Relaxed structures: P-3m1 TiS2(0001) on Pm-3m KMnF3(111)

6 cells of TiS2(0001) on 2 of KMnF3(111), with [1-100] along [1-10]; the film is strained by −0.6% and −0.6% in the plane and +0.9% along its normal. The learned potential PET-MAD placed the film on the substrate, for up to three pairs of terminations. DFT then relaxed up to 6 Å on each side of the interface, with the rest of the substrate held and the rest of the film rigid, and the same atoms of each slab alone.

The interface (48 F, 16 K, 16 Mn, 48 S and 24 Ti atoms), relaxed in r2SCAN+rVV10:
152
Lattice="-2.9365 5.0862 0 -8.8096 -5.0862 0 0 0 56" pbc="T T F"
F -7.642 -1.028 7.443
F -4.706 4.061 7.444
Mn -8.79 -1.684 8.665
Mn -2.917 -1.684 8.664
F -4.446 -2.565 9.367
F -1.507 2.522 9.367
K -6.028 -0.085 9.476
K -0.154 -0.086 9.477
F -7.508 -2.682 9.783
F -9.007 -0.073 9.781
F -3.135 -0.071 9.78
F -4.57 2.405 9.784
Mn -5.908 -3.41 10.723
Mn -2.97 1.676 10.723
F -5.82 -1.673 11.79
F -7.292 0.884 11.788
F -1.419 0.884 11.788
F -2.883 3.412 11.79
K -8.839 -1.712 11.988
K -2.966 -1.712 11.988
F -10.224 0.875 12.01
F -4.35 0.876 12.009
Mn -5.873 0 12.961
Mn 0 0 12.961
F -8.81 -3.391 14.16
K -5.873 -3.391 14.16
F -10.278 -0.848 14.16
F -7.341 -0.848 14.16
F -4.405 -0.848 14.16
F -1.468 -0.848 14.16
F -5.873 1.695 14.16
K -2.937 1.695 14.16
Mn -8.81 -1.695 15.359
Mn -2.936 -1.695 15.359
F -7.341 -2.543 16.558
F -4.405 -2.543 16.558
F -8.81 0 16.558
K -5.873 0 16.558
F -2.937 0 16.558
K 0 0 16.558
F -4.405 2.543 16.558
F -1.468 2.543 16.558
Mn -5.873 -3.391 17.756
Mn -2.937 1.695 17.756
F -7.341 -4.239 18.955
K -8.81 -1.695 18.955
F -5.873 -1.695 18.955
K -2.936 -1.695 18.955
F -7.341 0.848 18.955
F -4.405 0.848 18.955
F -1.468 0.848 18.955
F -2.937 3.391 18.955
Mn -5.873 0 20.154
Mn 0 0 20.154
F -10.17 -0.843 21.221
F -4.301 -0.834 21.233
K -8.85 1.66 21.238
K -2.975 1.665 21.243
F -8.648 -3.341 21.303
F -5.711 1.756 21.276
F -7.276 -0.787 21.512
F -1.404 -0.789 21.509
Mn -8.838 -1.685 22.58
Mn -2.968 -1.697 22.572
F -7.517 2.355 23.343
F -1.65 2.393 23.362
F -9.158 0.004 23.835
K -5.958 0.004 23.794
F -3.251 -0.011 23.846
K -0.089 0.022 23.781
F -7.54 -2.599 24.009
F -4.619 2.446 23.984
Mn -5.821 -3.323 24.857
Mn -2.897 1.761 24.853
F -5.545 -1.654 25.743
F -7.449 0.754 25.8
F -1.536 0.824 25.799
F -2.719 3.438 25.755
K -8.866 -1.543 26.183
K -2.905 -1.525 26.189
S -7.023 -1.204 28.837
S -9.966 0.492 28.816
S -4.089 0.494 28.815
S -7.032 2.183 28.842
S -4.082 3.883 28.849
S -9.971 -2.907 28.852
Ti -8.984 -4.597 30.273
Ti -6.049 -2.902 30.266
Ti -8.982 -1.206 30.276
Ti -3.111 -1.208 30.277
Ti -6.047 0.488 30.262
Ti -3.112 2.185 30.277
S -8.001 -2.905 31.673
S -10.939 -1.207 31.676
S -5.07 -1.207 31.669
S -8.004 0.488 31.669
S -2.132 0.486 31.676
S -5.07 2.178 31.673
S -9.977 -2.893 34.608
S -7.041 -1.197 34.608
S -9.977 0.498 34.608
S -4.104 0.498 34.608
S -7.041 2.193 34.608
S -4.104 3.889 34.608
Ti -8.998 -4.588 36.025
Ti -6.061 -2.893 36.025
Ti -8.998 -1.198 36.025
Ti -3.124 -1.197 36.025
Ti -6.061 0.498 36.025
Ti -3.124 2.193 36.025
S -8.02 -2.893 37.442
S -10.957 -1.198 37.442
S -5.084 -1.198 37.442
S -8.02 0.498 37.442
S -2.147 0.498 37.442
S -5.084 2.193 37.442
S -9.977 -2.893 40.382
S -7.041 -1.197 40.382
S -9.977 0.498 40.382
S -4.104 0.498 40.382
S -7.041 2.193 40.382
S -4.104 3.889 40.382
Ti -8.998 -4.588 41.8
Ti -6.061 -2.893 41.8
Ti -8.998 -1.198 41.8
Ti -3.124 -1.197 41.8
Ti -6.061 0.498 41.8
Ti -3.124 2.193 41.8
S -8.02 -2.893 43.217
S -10.957 -1.198 43.217
S -5.084 -1.198 43.217
S -8.02 0.498 43.217
S -2.147 0.498 43.217
S -5.084 2.193 43.217
S -9.981 -2.896 46.134
S -7.045 -1.2 46.134
S -9.981 0.495 46.134
S -4.108 0.495 46.134
S -7.045 2.19 46.134
S -4.108 3.886 46.134
Ti -9.003 -4.599 47.547
Ti -6.066 -2.904 47.547
Ti -9.003 -1.208 47.547
Ti -3.13 -1.208 47.547
Ti -6.066 0.487 47.547
Ti -3.13 2.183 47.547
S -8.024 -2.897 48.968
S -10.961 -1.201 48.968
S -5.088 -1.202 48.968
S -8.024 0.494 48.968
S -2.151 0.494 48.968
S -5.088 2.189 48.968

The strained slab of P-3m1 TiS2(0001) alone (48 S and 24 Ti atoms), relaxed in r2SCAN+rVV10:
72
Lattice="-2.9365 5.0862 0 -8.8096 -5.0862 0 0 0 33.6" pbc="T T F"
S -10.039 -2.874 6.742
S -7.103 -1.178 6.742
S -10.039 0.517 6.742
S -4.166 0.517 6.742
S -7.103 2.212 6.742
S -4.166 3.908 6.742
Ti -9.058 -4.569 8.163
Ti -6.122 -2.874 8.163
Ti -9.058 -1.178 8.163
Ti -3.185 -1.178 8.163
Ti -6.122 0.517 8.163
Ti -3.185 2.212 8.163
S -8.081 -2.873 9.575
S -11.017 -1.177 9.575
S -5.144 -1.177 9.575
S -8.081 0.518 9.575
S -2.208 0.518 9.575
S -5.144 2.213 9.575
S -10.04 -2.877 12.498
S -7.103 -1.181 12.498
S -10.04 0.514 12.498
S -4.167 0.514 12.498
S -7.103 2.209 12.498
S -4.167 3.905 12.498
Ti -9.06 -4.572 13.915
Ti -6.123 -2.877 13.915
Ti -9.06 -1.182 13.915
Ti -3.187 -1.182 13.915
Ti -6.123 0.514 13.915
Ti -3.187 2.209 13.915
S -8.083 -2.877 15.332
S -11.019 -1.182 15.332
S -5.146 -1.182 15.332
S -8.083 0.514 15.332
S -2.21 0.513 15.332
S -5.146 2.209 15.332
S -10.04 -2.877 18.272
S -7.103 -1.181 18.272
S -10.04 0.514 18.272
S -4.167 0.514 18.272
S -7.103 2.209 18.272
S -4.167 3.905 18.272
Ti -9.06 -4.572 19.689
Ti -6.123 -2.877 19.689
Ti -9.06 -1.182 19.689
Ti -3.187 -1.182 19.689
Ti -6.123 0.514 19.689
Ti -3.187 2.209 19.689
S -8.083 -2.877 21.106
S -11.019 -1.182 21.106
S -5.146 -1.182 21.106
S -8.083 0.514 21.106
S -2.21 0.513 21.106
S -5.146 2.209 21.106
S -10.043 -2.88 24.024
S -7.107 -1.185 24.024
S -10.043 0.511 24.024
S -4.17 0.511 24.024
S -7.107 2.206 24.024
S -4.17 3.902 24.024
Ti -9.065 -4.583 25.437
Ti -6.129 -2.888 25.437
Ti -9.065 -1.192 25.437
Ti -3.192 -1.192 25.437
Ti -6.129 0.503 25.437
Ti -3.192 2.199 25.437
S -8.086 -2.881 26.858
S -11.023 -1.186 26.858
S -5.15 -1.186 26.858
S -8.086 0.51 26.858
S -2.213 0.51 26.858
S -5.15 2.205 26.858

The interface (48 F, 16 K, 16 Mn, 48 S and 24 Ti atoms), relaxed in r2SCAN+rVV10:
152
Lattice="-2.9365 5.0862 0 -8.8096 -5.0862 0 0 0 53.76" pbc="T T F"
K -5.962 -0.056 6.799
K -3.025 5.032 6.798
F -7.216 -2.503 6.889
F -8.711 0.088 6.886
F -2.844 0.085 6.889
F -4.267 2.592 6.888
Mn -8.914 1.633 7.978
Mn -3.039 1.633 7.979
K -8.734 -1.653 8.94
K -5.796 3.432 8.941
F -5.687 -1.654 8.972
F -7.211 0.99 8.97
F -1.337 0.99 8.969
F -2.751 3.433 8.976
F -10.232 0.869 9.233
F -4.361 0.873 9.231
Mn -8.804 -5.083 10.205
Mn -5.868 0.003 10.205
F -7.37 -0.866 11.231
F -1.498 -0.864 11.232
F -8.848 -3.416 11.373
F -10.318 -0.868 11.374
F -4.445 -0.869 11.372
K -8.772 1.716 11.398
F -5.911 1.67 11.374
K -2.899 1.717 11.397
Mn -8.81 -1.695 12.422
Mn -2.936 -1.695 12.422
F -7.341 -2.543 13.62
F -4.405 -2.543 13.62
F -8.81 0 13.62
K -5.873 0 13.62
F -2.937 0 13.62
K 0 0 13.62
F -4.405 2.543 13.62
F -1.468 2.543 13.62
Mn -5.873 -3.391 14.819
Mn -2.937 1.695 14.819
F -7.341 -4.239 16.018
K -8.81 -1.695 16.018
F -5.873 -1.695 16.018
K -2.936 -1.695 16.018
F -7.341 0.848 16.018
F -4.405 0.848 16.018
F -1.468 0.848 16.018
F -2.937 3.391 16.018
Mn -5.873 0 17.217
Mn 0 0 17.217
F -8.81 -3.391 18.416
K -5.873 -3.391 18.416
F -10.278 -0.848 18.416
F -7.341 -0.848 18.416
F -4.405 -0.848 18.416
F -1.468 -0.848 18.416
F -5.873 1.695 18.416
K -2.937 1.695 18.416
Mn -8.828 -1.693 19.64
Mn -2.955 -1.694 19.64
F -7.452 2.459 20.628
F -1.577 2.456 20.629
K -8.817 -5.052 20.719
K -5.88 0.032 20.719
F -7.396 -2.578 20.875
F -8.898 -0.003 20.876
F -3.024 -0.003 20.877
F -4.46 2.506 20.874
Mn -5.866 -3.352 22.104
Mn -2.931 1.734 22.104
F -5.534 -1.456 22.903
F -2.598 3.632 22.899
K -8.83 -1.691 23.002
K -2.956 -1.69 23.003
F -7.074 1.018 22.988
F -1.204 1.018 22.992
F -7.262 -4.145 23.49
F -4.325 0.94 23.492
Mn -5.887 0.001 24.293
Mn -0.013 0 24.293
F -7.324 -1.074 24.784
F -4.383 4.005 24.785
S -9.013 -4.413 26.815
S -6.076 0.674 26.815
S -6.096 -2.728 26.851
S -9.069 -1.03 26.866
S -3.196 -1.03 26.866
S -3.159 2.358 26.852
Ti -8.053 -2.7 28.263
Ti -10.999 -1.045 28.302
Ti -5.126 -1.045 28.301
Ti -8.088 0.671 28.263
Ti -2.214 0.67 28.263
Ti -5.116 2.385 28.263
S -10.012 -2.74 29.674
S -7.088 -1.021 29.678
S -10.021 0.673 29.676
S -4.148 0.672 29.676
S -7.076 2.346 29.674
S -4.151 4.065 29.679
S -9.053 -4.357 32.594
S -6.116 -2.662 32.594
S -9.053 -0.967 32.594
S -3.18 -0.967 32.594
S -6.116 0.729 32.594
S -3.18 2.424 32.594
Ti -8.073 -2.662 34.011
Ti -11.009 -0.967 34.011
Ti -5.136 -0.967 34.011
Ti -8.073 0.729 34.011
Ti -2.2 0.729 34.011
Ti -5.136 2.424 34.011
S -10.032 -2.662 35.428
S -7.096 -0.967 35.428
S -10.032 0.728 35.428
S -4.159 0.728 35.428
S -7.096 2.424 35.428
S -4.159 4.119 35.428
S -9.053 -4.357 38.368
S -6.116 -2.662 38.368
S -9.053 -0.967 38.368
S -3.18 -0.967 38.368
S -6.116 0.729 38.368
S -3.18 2.424 38.368
Ti -8.073 -2.662 39.786
Ti -11.009 -0.967 39.786
Ti -5.136 -0.967 39.786
Ti -8.073 0.729 39.786
Ti -2.2 0.729 39.786
Ti -5.136 2.424 39.786
S -10.032 -2.662 41.203
S -7.096 -0.967 41.203
S -10.032 0.728 41.203
S -4.159 0.728 41.203
S -7.096 2.424 41.203
S -4.159 4.119 41.203
S -9.056 -4.361 44.12
S -6.12 -2.665 44.12
S -9.056 -0.97 44.12
S -3.183 -0.97 44.12
S -6.12 0.726 44.12
S -3.183 2.421 44.12
Ti -8.078 -2.673 45.533
Ti -11.014 -0.977 45.533
Ti -5.141 -0.977 45.533
Ti -8.078 0.718 45.533
Ti -2.205 0.718 45.533
Ti -5.141 2.413 45.533
S -10.036 -2.666 46.954
S -7.099 -0.971 46.954
S -10.036 0.725 46.954
S -4.163 0.725 46.954
S -7.099 2.42 46.954
S -4.163 4.115 46.954
